Computed properties of Sc2RuZn4 (P4/nmm)

The starting structure is a guess, made by putting other elements into another crystal's structure, and relaxing or resizing it with learned potentials.

Our DFT code relaxed the cell in r2SCAN, with our DFT code's soft PAW datasets, plane waves to 500 eV, Gaussian smearing of 0.1 eV. That geometry also served for the hybrid HSE06 (our DFT code). A copy was also relaxed with PBEsol (our DFT code).

Computing times, on virtual CPUs of a shared AMD EPYC server
Method | k-points | One run
r2SCAN (our DFT code) | 5×5×7 | 63 s on 1 CPU
r2SCAN (VASP) | 5×5×7 | not given
PBEsol (our DFT code) | 5×5×7 | 34 s on 1 CPU
r2SCAN+SOC (our DFT code) | 5×5×7 | 86 s on 2 CPUs
TM (VASP) | 5×5×7 | not given
HSE06 (our DFT code) | 5×5×7 | 90 s on 8 CPUs
HISS (our DFT code) | 5×5×7 | 58 s on 8 CPUs
One run is the wall time to compute the 14-atom cell from scratch, at fixed geometry with those k-points, plus any analysis of its bands, orbitals and charges, which differs between methods.

HSE06 tends to make a metal's bands too wide and its moments too large, so a GGA is often nearer to measurement. The density of states is a broadened average over interpolated bands, and can be 20% or more from the value at the Fermi level itself.

The crystal is tetragonal (P4/nmm). Its primitive cell in POSCAR format:
Sc2RuZn4
1.0
6.7377 0 0
0 6.7377 0
0 0 4.9325
Sc Zn Ru
4 8 2
Direct
0 0 0
0.5 0.5 0
0.5 0 0.2455
0 0.5 0.7545
0.3092 0.8092 0.7285
0.1908 0.6908 0.2715
0.6908 0.8092 0.7285
0.8092 0.6908 0.2715
0.6908 0.1908 0.7285
0.8092 0.3092 0.2715
0.3092 0.1908 0.7285
0.1908 0.3092 0.2715
0 0 0.5
0.5 0.5 0.5

At 0 K, PBEsol finds no imaginary vibration at the zone centre.

Formation energy (eV/atom): r2SCAN gives −0.450, PBEsol gives −0.409
Volume per atom (Å³): r2SCAN gives 15.99, PBEsol gives 15.67
Bulk modulus (GPa): PBEsol gives 115
Density of states within 0.4 eV of E_F (states/eV per atom): r2SCAN gives 0.24, HSE06 gives 0.16, PBEsol gives 0.29
Shear modulus (GPa): PBEsol gives 64
Debye temperature from elasticity (K): PBEsol gives 403

It has no band gap in r2SCAN. It has none in HSE06 or HISS either.